Relaxed point defects in YGe2 (Cmmm)

Each is one defect in a periodic cell, named by the atoms that it adds and removes. Nearby atoms may have rearranged, and its site needn't be the most stable one. Unless it was free, the lattice is the bulk crystal's, which may come from another functional.

Ga in place of one Y atom (GaGe72Y35), relaxed in r2SCAN:
108
Lattice="0 0 11.8693 -12.1729 0 0 30.4322 -15.9552 0" pbc="T T T"
Ge 26.332 -15.952 0.031
Y 24.362 -13.629 0.005
Ge 6.121 -8.667 0.029
Ge 10.163 -8.72 0.004
Ge 14.195 -8.727 0.003
Ge 4.026 -7.254 0.037
Ge 12.181 -7.263 0.022
Ge 8.184 -7.212 0.023
Ge 0.011 -4.75 0.015
Y -2.025 -2.278 -0.001
Y 2.026 -2.327 0.007
Ge 22.352 -15.856 0.117
Ga -6.182 -2.288 0.913
Ge 14.236 -12.763 1.944
Ge 18.269 -12.784 1.944
Y 6.105 -6.05 1.93
Ge -4.053 -3.471 1.923
Ge 3.998 -3.478 1.903
Ge -10.154 -0.064 1.921
Ge 24.353 -15.95 1.966
Ge 22.308 -12.792 1.956
Y 8.133 -10 1.961
Y 12.188 -10.015 1.957
Y 16.235 -9.995 1.959
Y 2.046 -6.017 1.968
Y 10.161 -6.013 1.969
Ge -0.003 -3.159 1.982
Ge -2.036 -0.069 2.002
Y 20.293 -13.786 3.935
Y 16.245 -13.729 3.925
Y 24.359 -13.712 3.949
Ge 10.141 -11.255 3.926
Ge 18.274 -11.259 3.921
Ge 14.223 -11.236 3.929
Ge 6.097 -8.741 3.949
Y -2.091 -2.332 3.947
Y 2.089 -2.282 3.947
Ge -0.042 -0.062 3.942
Ge 10.198 -8.732 3.952
Ge 14.185 -8.703 3.952
Ge 4.071 -7.309 3.952
Ge 8.141 -7.336 3.953
Ge 12.18 -7.22 3.951
Ge 4.114 -4.822 3.957
Ge 8.112 -4.848 3.955
Ge 0.022 -4.708 3.951
Y -6.068 -2.334 4
Ge -8.061 -0.045 3.951
Ge -4.022 -0.034 3.956
Ge 14.234 -12.763 5.913
Ge 22.317 -12.763 5.913
Ge 18.266 -12.746 5.915
Y 8.134 -9.995 5.912
Y 12.188 -10.001 5.921
Y 16.239 -9.993 5.914
Y 2.06 -5.962 5.936
Y 10.148 -5.956 5.936
Ge 0.003 -3.166 5.928
Ge -2.043 -0.05 5.878
Ge -6.064 -0.041 5.889
Y 6.106 -5.97 5.963
Ge -4.068 -3.446 5.987
Ge 4.077 -3.427 5.988
Ge -10.183 -0.058 5.953
Ge 22.277 -15.893 7.718
Y 24.371 -13.704 7.845
Ge 6.143 -8.63 7.848
Ge 4.056 -7.209 7.847
Ge -4.031 -0.019 7.83
Y 16.256 -13.745 7.881
Y 20.278 -13.653 7.874
Ge 14.232 -11.253 7.918
Ge 10.163 -11.223 7.905
Ge 18.248 -11.182 7.898
Ge 10.117 -8.686 7.875
Ge 14.227 -8.721 7.866
Ge 12.184 -7.293 7.863
Ge 8.163 -7.096 7.864
Ge 0.002 -4.771 7.889
Y -2.065 -2.288 7.897
Y 2.063 -2.331 7.892
Y -6.07 -2.245 7.86
Ge 0.04 -0.053 7.886
Ge 4.099 -4.666 8.165
Ge 8.108 -4.556 8.246
Ge 20.15 -15.895 9.841
Ge -2.013 -0.049 9.845
Ge 24.413 -15.848 9.904
Ge 14.229 -12.862 9.864
Ge 18.258 -12.758 9.864
Ge 22.332 -12.803 9.862
Y 12.183 -9.954 9.865
Y 8.126 -9.911 9.871
Y 16.254 -9.89 9.868
Y 6.103 -6.25 9.891
Y 2.004 -6.123 9.874
Y 10.206 -6.071 9.88
Ge -0.007 -3.229 9.878
Ge -8.08 -1.576 9.976
Ge -4.861 -2.19 10.66
Ge 4.132 -4.721 11.604
Ge 8.102 -4.655 11.576
Y 16.271 -13.777 11.835
Y 20.273 -13.676 11.843
Ge 10.142 -11.237 11.837
Ge 14.251 -11.246 11.812
Ge 18.252 -11.208 11.844
Ge 0.054 -0.06 11.859

Ga in place of one Ge atom (GaGe71Y36), relaxed in r2SCAN:
108
Lattice="0 0 11.8693 -12.1729 0 0 30.4322 -15.9552 0" pbc="T T T"
Ge 22.31 -15.95 0
Ge 26.382 -15.95 0
Y 16.248 -13.685 0
Y 20.271 -13.685 0
Y 24.346 -13.711 0
Ge 10.147 -11.238 0
Ge 14.199 -11.238 0
Ge 18.259 -11.085 0
Ge 10.166 -8.721 0
Ge 14.18 -8.721 0
Ga 6.086 -8.626 0
Ge 4.045 -7.305 0
Ge 8.128 -7.305 0
Ge 12.173 -7.244 0
Ge 4.068 -4.773 0
Ge 8.105 -4.773 0
Ge 0 -4.723 0
Y -6.086 -2.252 0
Y -2.039 -2.257 0
Y 2.039 -2.257 0
Ge 0 0 0
Ge 20.285 -15.95 1.966
Ge 28.406 -15.95 1.966
Ge 14.201 -12.774 1.98
Ge 22.318 -12.774 1.98
Ge 18.259 -12.679 1.959
Y 8.141 -9.979 1.995
Y 12.173 -9.99 1.983
Y 16.205 -9.979 1.995
Y 2.027 -5.983 1.978
Y 6.086 -5.988 1.994
Y 10.146 -5.983 1.978
Ge -4.06 -3.211 1.972
Ge 0 -3.183 1.977
Ge 4.06 -3.211 1.972
Ge -6.086 -0.007 1.973
Ge 18.259 -15.951 3.949
Y 16.239 -13.708 3.943
Y 20.28 -13.708 3.943
Ge 6.086 -8.695 3.936
Y -2.031 -2.24 3.95
Y 2.031 -2.24 3.95
Y 24.346 -13.721 3.955
Ge 10.144 -11.239 3.968
Ge 14.202 -11.239 3.968
Ge 18.259 -11.22 3.975
Ge 10.153 -8.711 3.96
Ge 14.193 -8.711 3.96
Ge 4.046 -7.249 3.956
Ge 8.127 -7.249 3.956
Ge 12.173 -7.244 3.956
Ge 0 -4.719 3.962
Ge 4.06 -4.725 3.964
Ge 8.113 -4.725 3.964
Y -6.086 -2.247 3.951
Ge -8.118 -0.002 3.953
Ge -4.054 -0.002 3.953
Ge 20.285 -15.95 5.935
Ge 28.406 -15.95 5.935
Ge 14.208 -12.805 5.935
Ge 18.259 -12.794 5.935
Ge 22.311 -12.805 5.935
Y 8.113 -9.959 5.935
Y 12.173 -9.979 5.935
Y 16.233 -9.959 5.935
Y 2.029 -5.985 5.935
Y 6.086 -5.987 5.935
Y 10.144 -5.985 5.935
Ge -4.055 -3.168 5.935
Ge 0 -3.166 5.935
Ge 4.055 -3.168 5.935
Ge -6.086 -0.008 5.935
Ge 18.259 -15.951 7.92
Y 16.239 -13.708 7.927
Y 20.28 -13.708 7.927
Y 24.346 -13.721 7.915
Ge 10.144 -11.239 7.901
Ge 14.202 -11.239 7.901
Ge 18.259 -11.22 7.894
Ge 6.086 -8.695 7.933
Ge 10.153 -8.711 7.91
Ge 14.193 -8.711 7.91
Ge 4.046 -7.249 7.913
Ge 8.127 -7.249 7.913
Ge 12.173 -7.244 7.914
Ge 0 -4.719 7.907
Ge 4.06 -4.725 7.906
Ge 8.113 -4.725 7.906
Y -6.086 -2.247 7.919
Y -2.031 -2.24 7.919
Y 2.031 -2.24 7.919
Ge -8.118 -0.002 7.916
Ge -4.054 -0.002 7.916
Ge 20.285 -15.95 9.903
Ge 28.406 -15.95 9.903
Ge 14.201 -12.774 9.889
Ge 22.318 -12.774 9.889
Ge 18.259 -12.679 9.91
Y 8.141 -9.979 9.875
Y 12.173 -9.99 9.886
Y 16.205 -9.979 9.875
Y 2.027 -5.983 9.891
Y 6.086 -5.988 9.876
Y 10.146 -5.983 9.891
Ge -4.06 -3.211 9.897
Ge 0 -3.183 9.893
Ge 4.06 -3.211 9.897
Ge -6.086 -0.007 9.897

Sb in place of one Y atom (Ge72SbY35), relaxed in r2SCAN:
108
Lattice="0 0 11.8693 -12.1729 0 0 30.4322 -15.9552 0" pbc="T T T"
Ge 10.144 -11.232 0.007
Ge 14.208 -11.234 0.009
Ge 6.091 -8.664 0.052
Ge 4.067 -7.228 0.069
Ge 8.11 -7.22 0.071
Ge 3.935 -4.667 0.169
Ge 8.245 -4.662 0.167
Ge 20.152 -15.907 1.978
Ge 24.348 -15.859 1.978
Ge 28.546 -15.91 1.979
Ge 14.212 -12.794 1.98
Ge 22.313 -12.787 1.98
Ge 18.261 -12.697 1.979
Y 8.131 -9.93 1.981
Y 12.175 -9.925 1.981
Y 16.22 -9.927 1.981
Y 1.957 -6.113 1.977
Y 10.22 -6.108 1.977
Sb 6.089 -4.983 1.988
Ge 0.003 -3.244 1.978
Ge -8.155 -1.637 1.978
Ge -4.016 -1.637 1.978
Ge 3.931 -4.664 3.792
Ge 8.247 -4.659 3.792
Ge 6.091 -8.668 3.922
Ge 4.07 -7.227 3.87
Ge 8.107 -7.22 3.868
Y 16.253 -13.703 3.969
Y 20.27 -13.699 3.968
Y 24.348 -13.679 3.981
Ge 10.144 -11.232 3.953
Ge 14.208 -11.233 3.951
Ge 18.261 -11.185 3.982
Ge 10.111 -8.707 4.021
Ge 14.235 -8.709 4.022
Ge 12.173 -7.319 3.997
Ge 0.003 -4.8 3.97
Y -6.085 -2.353 3.988
Y -2.006 -2.313 4.011
Y 2.012 -2.314 4.011
Ge 0.005 -0.069 4.003
Ge 22.316 -15.906 4.133
Ge 26.378 -15.908 4.132
Ge 14.215 -12.789 5.932
Ge 18.262 -12.781 5.932
Ge 22.309 -12.793 5.932
Y 12.175 -10.048 5.945
Y 2.036 -6.051 5.945
Y 6.089 -6.039 5.899
Y 10.141 -6.048 5.944
Ge -4.06 -3.405 5.917
Ge 4.064 -3.407 5.915
Ge -6.086 -0.105 5.937
Y 8.121 -10.02 5.951
Y 16.23 -10.019 5.95
Ge 0.003 -3.27 5.954
Ge -10.158 -0.064 5.958
Ge -2.01 -0.065 5.961
Y 16.238 -13.758 7.914
Y 20.286 -13.759 7.914
Y 24.349 -13.79 7.915
Ge 10.146 -11.284 7.914
Ge 14.206 -11.281 7.915
Ge 18.262 -11.276 7.914
Ge 6.09 -8.753 7.919
Ge 10.164 -8.763 7.916
Ge 14.185 -8.76 7.917
Ge 4.063 -7.339 7.907
Ge 8.116 -7.338 7.908
Ge 12.173 -7.3 7.909
Ge 4.065 -4.853 7.912
Ge 8.112 -4.853 7.912
Ge 0.003 -4.801 7.912
Y -6.085 -2.351 7.915
Y -2.056 -2.332 7.913
Y 2.062 -2.33 7.913
Ge -8.134 -0.068 7.914
Ge -4.032 -0.068 7.914
Ge 0 -0.066 7.913
Ge 14.215 -12.79 9.898
Ge 18.262 -12.78 9.896
Ge 22.309 -12.792 9.898
Y 8.122 -10.018 9.88
Y 12.175 -10.047 9.886
Y 16.229 -10.016 9.881
Y 2.034 -6.051 9.877
Y 6.089 -6.04 9.921
Y 10.142 -6.048 9.877
Ge -4.059 -3.41 9.91
Ge 4.063 -3.413 9.912
Ge 0.003 -3.27 9.87
Ge -10.157 -0.065 9.871
Ge -6.086 -0.106 9.894
Ge -2.011 -0.065 9.867
Ge 22.316 -15.905 11.696
Ge 26.377 -15.907 11.697
Y 24.348 -13.678 11.847
Ge 18.26 -11.182 11.846
Ge 10.113 -8.707 11.815
Ge 14.234 -8.709 11.815
Ge 12.174 -7.316 11.823
Y -6.085 -2.359 11.838
Y -2.007 -2.314 11.815
Y 2.012 -2.318 11.815
Ge 0.006 -0.07 11.823
Y 16.254 -13.702 11.86
Y 20.27 -13.697 11.861
Ge 0.003 -4.799 11.855

Sb in place of one Ge atom (Ge71SbY36), relaxed in r2SCAN:
108
Lattice="0 0 11.8693 -12.1729 0 0 30.4322 -15.9552 0" pbc="T T T"
Sb 18.262 -15.954 0.001
Y 24.348 -13.728 0.001
Y 16.192 -13.641 0.001
Y 20.331 -13.641 0.001
Ge 10.171 -11.218 0.001
Ge 14.179 -11.221 0.001
Ge 18.261 -11.202 0.001
Ge 6.09 -8.683 0.001
Ge 10.139 -8.706 0.001
Ge 14.21 -8.711 0.001
Ge 12.176 -7.271 0.001
Ge 4.053 -7.247 0.001
Ge 8.123 -7.243 0.001
Ge 0.001 -4.752 0.001
Ge 4.084 -4.736 0.001
Ge 8.094 -4.732 0.001
Y -2.066 -2.312 0.001
Y 2.071 -2.312 0.001
Y -6.084 -2.226 0.001
Ge -8.136 0.001 0
Ge -4.033 0.001 0
Ge 14.187 -12.755 1.985
Ge 22.337 -12.752 1.985
Ge 18.262 -12.743 1.98
Y 8.118 -9.977 1.982
Y 12.175 -9.974 1.986
Y 16.232 -9.977 1.982
Y 2.032 -5.977 1.983
Y 6.089 -5.979 1.985
Y 10.145 -5.978 1.983
Ge -4.073 -3.198 1.985
Ge 0.002 -3.213 1.98
Ge 4.078 -3.201 1.985
Ge -10.013 0.001 1.974
Ge -6.084 0.001 2.014
Ge -2.154 0.001 1.975
Y 16.228 -13.716 3.947
Y 20.295 -13.716 3.945
Y -2.032 -2.237 3.946
Y 2.036 -2.236 3.945
Y 24.348 -13.691 3.967
Ge 18.262 -11.251 3.983
Ge 10.141 -11.222 3.967
Ge 14.208 -11.22 3.965
Ge 6.088 -8.726 3.956
Ge 10.152 -8.697 3.957
Ge 14.199 -8.694 3.957
Ge 4.066 -7.255 3.957
Ge 8.112 -7.258 3.956
Ge 12.175 -7.227 3.957
Ge 0.002 -4.701 3.984
Ge 4.055 -4.73 3.968
Ge 8.122 -4.732 3.965
Y -6.084 -2.261 3.966
Ge -12.171 0.001 3.976
Ge -8.083 0.001 3.985
Ge -4.085 0.001 3.987
Ge 20.274 -15.954 5.936
Ge 24.348 -15.953 5.935
Ge 14.215 -12.775 5.935
Ge 18.262 -12.846 5.936
Ge 22.309 -12.783 5.936
Y 8.116 -9.976 5.936
Y 12.175 -9.967 5.936
Y 16.234 -9.973 5.936
Y 2.031 -5.975 5.935
Y 6.089 -5.985 5.936
Y 10.147 -5.978 5.936
Ge -4.045 -3.175 5.936
Ge 4.05 -3.167 5.936
Ge 0.003 -3.101 5.936
Ge -2.012 0.002 5.936
Y 16.228 -13.715 7.924
Y 20.295 -13.716 7.925
Y 24.349 -13.692 7.904
Ge 18.262 -11.25 7.888
Ge 10.142 -11.223 7.904
Ge 14.208 -11.22 7.906
Ge 6.088 -8.725 7.916
Ge 10.152 -8.698 7.914
Ge 14.199 -8.694 7.915
Ge 4.066 -7.254 7.914
Ge 8.112 -7.258 7.915
Ge 12.175 -7.228 7.914
Ge 0.003 -4.702 7.887
Ge 4.056 -4.729 7.904
Ge 8.121 -4.732 7.906
Y -6.084 -2.261 7.905
Y -2.031 -2.237 7.925
Y 2.036 -2.236 7.926
Ge -12.171 0.001 7.894
Ge -8.084 0.001 7.885
Ge -4.084 0.001 7.882
Ge 14.186 -12.755 9.886
Ge 22.337 -12.753 9.886
Ge 18.262 -12.742 9.891
Y 8.118 -9.977 9.889
Y 12.175 -9.974 9.886
Y 16.232 -9.977 9.889
Y 2.032 -5.978 9.888
Y 6.089 -5.978 9.886
Y 10.145 -5.978 9.888
Ge -4.073 -3.198 9.886
Ge 0.003 -3.214 9.891
Ge 4.078 -3.2 9.886
Ge -10.013 0.001 9.897
Ge -6.084 0.001 9.858
Ge -2.154 0.001 9.896

Bi in place of one Y atom (BiGe72Y35), relaxed in r2SCAN:
108
Lattice="0 0 11.8693 -12.1729 0 0 30.4322 -15.9552 0" pbc="T T T"
Ge 10.148 -11.236 0.004
Ge 14.206 -11.237 0.005
Ge 6.092 -8.673 0.042
Ge 4.068 -7.225 0.058
Ge 8.11 -7.216 0.059
Ge 3.902 -4.654 0.127
Ge 8.279 -4.646 0.125
Ge 20.162 -15.907 1.978
Ge 24.351 -15.867 1.979
Ge 28.53 -15.911 1.979
Ge 14.21 -12.79 1.979
Ge 22.315 -12.787 1.979
Ge 18.261 -12.714 1.979
Y 8.131 -9.935 1.98
Y 12.174 -9.926 1.98
Y 16.22 -9.93 1.98
Y 1.97 -6.107 1.978
Y 10.207 -6.098 1.978
Bi 6.091 -5.097 1.984
Ge 0.001 -3.238 1.979
Ge -8.147 -1.662 1.978
Ge -4.025 -1.674 1.979
Ge 3.898 -4.652 3.832
Ge 8.281 -4.645 3.833
Ge 6.092 -8.674 3.922
Ge 4.069 -7.223 3.893
Ge 8.109 -7.216 3.892
Y 16.251 -13.706 3.968
Y 20.272 -13.701 3.968
Y 24.349 -13.683 3.978
Ge 10.148 -11.238 3.955
Ge 14.205 -11.237 3.953
Ge 18.261 -11.19 3.978
Ge 10.11 -8.716 4.016
Ge 14.237 -8.715 4.017
Ge 12.173 -7.32 3.993
Ge 0.004 -4.801 3.965
Y -6.087 -2.346 4.004
Y -1.999 -2.298 4.015
Y 2.005 -2.302 4.014
Ge 0.005 -0.062 4.002
Ge 22.316 -15.908 4.127
Ge 26.377 -15.912 4.122
Ge 14.212 -12.796 5.931
Ge 18.262 -12.781 5.93
Ge 22.312 -12.8 5.932
Y 8.123 -10.025 5.948
Y 12.175 -10.05 5.945
Y 16.229 -10.023 5.948
Y 2.033 -6.055 5.949
Y 6.09 -6.022 5.903
Y 10.144 -6.05 5.948
Ge -4.055 -3.377 5.932
Ge 4.058 -3.381 5.932
Ge -6.086 -0.099 5.933
Ge 0.003 -3.283 5.954
Ge -10.161 -0.058 5.96
Ge -2.008 -0.057 5.965
Y 16.237 -13.75 7.914
Y 20.286 -13.754 7.914
Y 24.349 -13.795 7.914
Ge 10.148 -11.287 7.914
Ge 14.204 -11.285 7.914
Ge 18.262 -11.275 7.914
Ge 6.091 -8.755 7.916
Ge 10.157 -8.767 7.915
Ge 14.192 -8.764 7.915
Ge 4.067 -7.336 7.911
Ge 8.113 -7.333 7.911
Ge 12.173 -7.314 7.912
Ge 0.004 -4.81 7.913
Ge 4.06 -4.85 7.913
Ge 8.117 -4.846 7.913
Y -6.086 -2.336 7.914
Y -2.046 -2.325 7.913
Y 2.051 -2.322 7.913
Ge -8.139 -0.063 7.914
Ge -4.025 -0.064 7.913
Ge -0.001 -0.058 7.913
Ge 14.212 -12.797 9.897
Ge 18.261 -12.78 9.897
Ge 22.312 -12.798 9.896
Y 8.123 -10.024 9.881
Y 12.175 -10.049 9.884
Y 16.229 -10.022 9.88
Y 2.033 -6.055 9.876
Y 6.09 -6.023 9.921
Y 10.144 -6.049 9.877
Ge -4.055 -3.378 9.894
Ge 4.058 -3.385 9.896
Ge 0.003 -3.281 9.872
Ge -10.16 -0.058 9.869
Ge -6.086 -0.1 9.895
Ge -2.009 -0.058 9.862
Ge 22.316 -15.907 11.701
Ge 26.377 -15.911 11.706
Ge 10.111 -8.714 11.815
Ge 14.235 -8.716 11.814
Ge 12.173 -7.318 11.831
Y -6.087 -2.349 11.823
Y -1.999 -2.298 11.812
Y 2.005 -2.304 11.813
Ge 0.007 -0.062 11.825
Y 16.251 -13.706 11.86
Y 20.272 -13.699 11.86
Y 24.349 -13.682 11.85
Ge 18.26 -11.19 11.85
Ge 0.003 -4.799 11.861

Bi in place of one Ge atom (BiGe71Y36), relaxed in r2SCAN:
108
Lattice="0 0 11.8693 -12.1729 0 0 30.4322 -15.9552 0" pbc="T T T"
Y 24.346 -13.721 0
Y 16.165 -13.62 0
Y 20.354 -13.62 0
Ge 10.174 -11.209 0
Ge 14.172 -11.209 0
Ge 18.259 -11.213 0
Ge 6.086 -8.694 0
Ge 10.141 -8.701 0
Ge 14.205 -8.701 0
Ge 4.055 -7.254 0
Ge 8.118 -7.254 0
Ge 12.173 -7.261 0
Ge 0 -4.742 0
Ge 4.087 -4.746 0
Ge 8.086 -4.746 0
Y -2.094 -2.335 0
Y 2.094 -2.335 0
Y -6.086 -2.235 0
Ge -8.126 0 0
Ge -4.047 0 0
Bi 0 0 0
Ge 18.259 -12.758 1.975
Ge 14.178 -12.742 1.988
Ge 22.341 -12.742 1.988
Y 8.117 -9.977 1.982
Y 12.173 -9.971 1.986
Y 16.228 -9.977 1.982
Y 2.031 -5.979 1.982
Y 6.086 -5.985 1.986
Y 10.142 -5.979 1.982
Ge -4.082 -3.214 1.988
Ge 0 -3.197 1.975
Ge 4.082 -3.214 1.988
Ge -9.947 0 1.981
Ge -6.086 0 2.015
Ge -2.226 0 1.981
Y 16.225 -13.715 3.946
Y 20.294 -13.715 3.946
Y -2.034 -2.24 3.946
Y 2.034 -2.24 3.946
Y 24.346 -13.691 3.968
Ge 18.259 -11.254 3.974
Ge 10.14 -11.219 3.971
Ge 14.206 -11.219 3.971
Ge 6.086 -8.729 3.956
Ge 10.15 -8.695 3.957
Ge 14.196 -8.695 3.957
Ge 4.063 -7.26 3.957
Ge 8.11 -7.26 3.957
Ge 12.173 -7.226 3.956
Ge 0 -4.701 3.974
Ge 4.054 -4.736 3.971
Ge 8.119 -4.736 3.971
Y -6.086 -2.264 3.968
Ge -8.085 0 3.989
Ge -4.088 0 3.989
Ge 0 0 3.989
Ge 14.213 -12.786 5.935
Ge 18.259 -12.837 5.935
Ge 22.305 -12.786 5.935
Y 8.113 -9.976 5.935
Y 12.173 -9.97 5.935
Y 16.233 -9.976 5.935
Y 2.026 -5.979 5.935
Y 6.086 -5.985 5.935
Y 10.147 -5.979 5.935
Ge -4.046 -3.169 5.935
Ge 4.046 -3.169 5.935
Ge 0 -3.119 5.935
Ge -10.161 0 5.935
Ge -6.086 0 5.935
Ge -2.012 0 5.935
Y 16.225 -13.715 7.924
Y 20.294 -13.715 7.924
Y 24.346 -13.691 7.901
Ge 18.259 -11.254 7.895
Ge 10.14 -11.219 7.899
Ge 14.206 -11.219 7.899
Ge 6.086 -8.729 7.914
Ge 10.15 -8.695 7.912
Ge 14.196 -8.695 7.912
Ge 4.063 -7.26 7.912
Ge 8.11 -7.26 7.912
Ge 12.173 -7.226 7.914
Ge 0 -4.701 7.895
Ge 4.054 -4.736 7.899
Ge 8.119 -4.736 7.899
Y -6.086 -2.264 7.901
Y -2.034 -2.24 7.924
Y 2.034 -2.24 7.924
Ge -8.085 0 7.88
Ge -4.088 0 7.88
Ge 0 0 7.881
Ge 18.259 -12.758 9.894
Ge 14.178 -12.742 9.881
Ge 22.341 -12.742 9.881
Y 8.117 -9.977 9.887
Y 12.173 -9.971 9.883
Y 16.228 -9.977 9.887
Y 2.031 -5.979 9.887
Y 6.086 -5.985 9.883
Y 10.142 -5.979 9.887
Ge -4.082 -3.214 9.881
Ge 0 -3.197 9.894
Ge 4.082 -3.214 9.881
Ge -9.947 0 9.888
Ge -6.086 0 9.854
Ge -2.226 0 9.888

As in place of one Y atom (AsGe72Y35), relaxed in r2SCAN:
108
Lattice="0 0 11.8693 -12.1729 0 0 30.4322 -15.9552 0" pbc="T T T"
Ge 10.145 -11.223 0.014
Ge 14.207 -11.225 0.015
Y -6.085 -2.41 0.004
Ge 6.091 -8.65 0.054
Ge 4.081 -7.209 0.074
Ge 8.096 -7.203 0.076
Ge 4.029 -4.694 0.246
Ge 8.15 -4.689 0.245
Ge 20.131 -15.908 1.978
Ge 24.35 -15.853 1.971
Ge 28.565 -15.911 1.978
Ge 14.213 -12.802 1.978
Ge 22.312 -12.796 1.978
Ge 18.261 -12.671 1.977
Y 8.129 -9.923 1.98
Y 12.175 -9.929 1.982
Y 16.221 -9.921 1.98
Y 1.95 -6.125 1.971
Y 10.227 -6.12 1.971
Ge 0.002 -3.258 1.974
Ge -8.171 -1.593 1.977
Ge -4 -1.601 1.976
As 6.09 -4.777 2.151
Ge 3.993 -4.66 3.689
Ge 8.186 -4.655 3.689
Ge 10.142 -11.231 3.949
Ge 14.21 -11.233 3.947
Ge 6.09 -8.656 3.912
Ge 4.066 -7.224 3.866
Ge 8.11 -7.219 3.86
Y 16.257 -13.695 3.968
Y 20.267 -13.691 3.967
Y 24.349 -13.681 3.988
Ge 18.261 -11.174 3.989
Ge 10.11 -8.702 4.018
Ge 14.237 -8.704 4.018
Ge 12.174 -7.326 3.999
Ge 0.003 -4.809 3.972
Y -6.085 -2.323 3.979
Y -2.016 -2.331 4.006
Y 2.021 -2.334 4.005
Ge 0.005 -0.076 4.002
Ge 22.308 -15.898 4.146
Ge 26.387 -15.9 4.144
Ge 14.217 -12.783 5.935
Ge 18.262 -12.784 5.935
Ge 22.307 -12.786 5.935
Y 12.175 -10.046 5.942
Y 2.039 -6.053 5.938
Y 6.089 -6.052 5.882
Y 10.137 -6.05 5.937
Ge 4.073 -3.452 5.875
Ge -4.069 -3.45 5.876
Y 8.12 -10.015 5.95
Y 16.231 -10.014 5.95
Ge 0.003 -3.254 5.951
Ge -10.156 -0.074 5.953
Ge -6.084 -0.099 5.958
Ge -2.012 -0.074 5.957
Y 16.238 -13.767 7.918
Y 20.286 -13.77 7.918
Y 24.349 -13.782 7.924
Ge 10.145 -11.274 7.914
Ge 14.207 -11.271 7.915
Ge 18.263 -11.28 7.917
Ge 6.089 -8.756 7.913
Ge 10.167 -8.75 7.911
Ge 14.182 -8.747 7.911
Ge 4.064 -7.339 7.906
Ge 8.114 -7.339 7.905
Ge 12.173 -7.283 7.907
Ge 4.075 -4.859 7.901
Ge 8.103 -4.859 7.901
Ge 0.003 -4.788 7.905
Y -6.085 -2.373 7.915
Y -2.074 -2.348 7.904
Y 2.08 -2.346 7.904
Ge -8.125 -0.075 7.919
Ge -4.041 -0.075 7.919
Ge 0 -0.083 7.916
Ge 14.22 -12.775 9.9
Ge 18.262 -12.786 9.897
Ge 22.304 -12.775 9.9
Y 8.12 -10.004 9.879
Y 12.175 -10.028 9.888
Y 16.23 -10.003 9.88
Y 2.039 -6.047 9.876
Y 6.089 -6.045 9.924
Y 10.139 -6.044 9.876
Ge -4.062 -3.471 9.93
Ge 4.065 -3.473 9.932
Ge 0.003 -3.257 9.863
Ge -10.152 -0.082 9.878
Ge -6.084 -0.131 9.902
Ge -2.015 -0.082 9.874
Ge 22.319 -15.909 11.686
Ge 26.376 -15.911 11.687
Y 24.349 -13.679 11.841
Ge 18.261 -11.17 11.839
Ge 10.103 -8.691 11.821
Ge 14.244 -8.694 11.82
Ge 12.174 -7.323 11.816
Ge 0.002 -4.807 11.843
Y -2.021 -2.351 11.816
Y 2.026 -2.353 11.817
Ge 0.005 -0.09 11.823
Y 16.257 -13.697 11.86
Y 20.267 -13.693 11.861
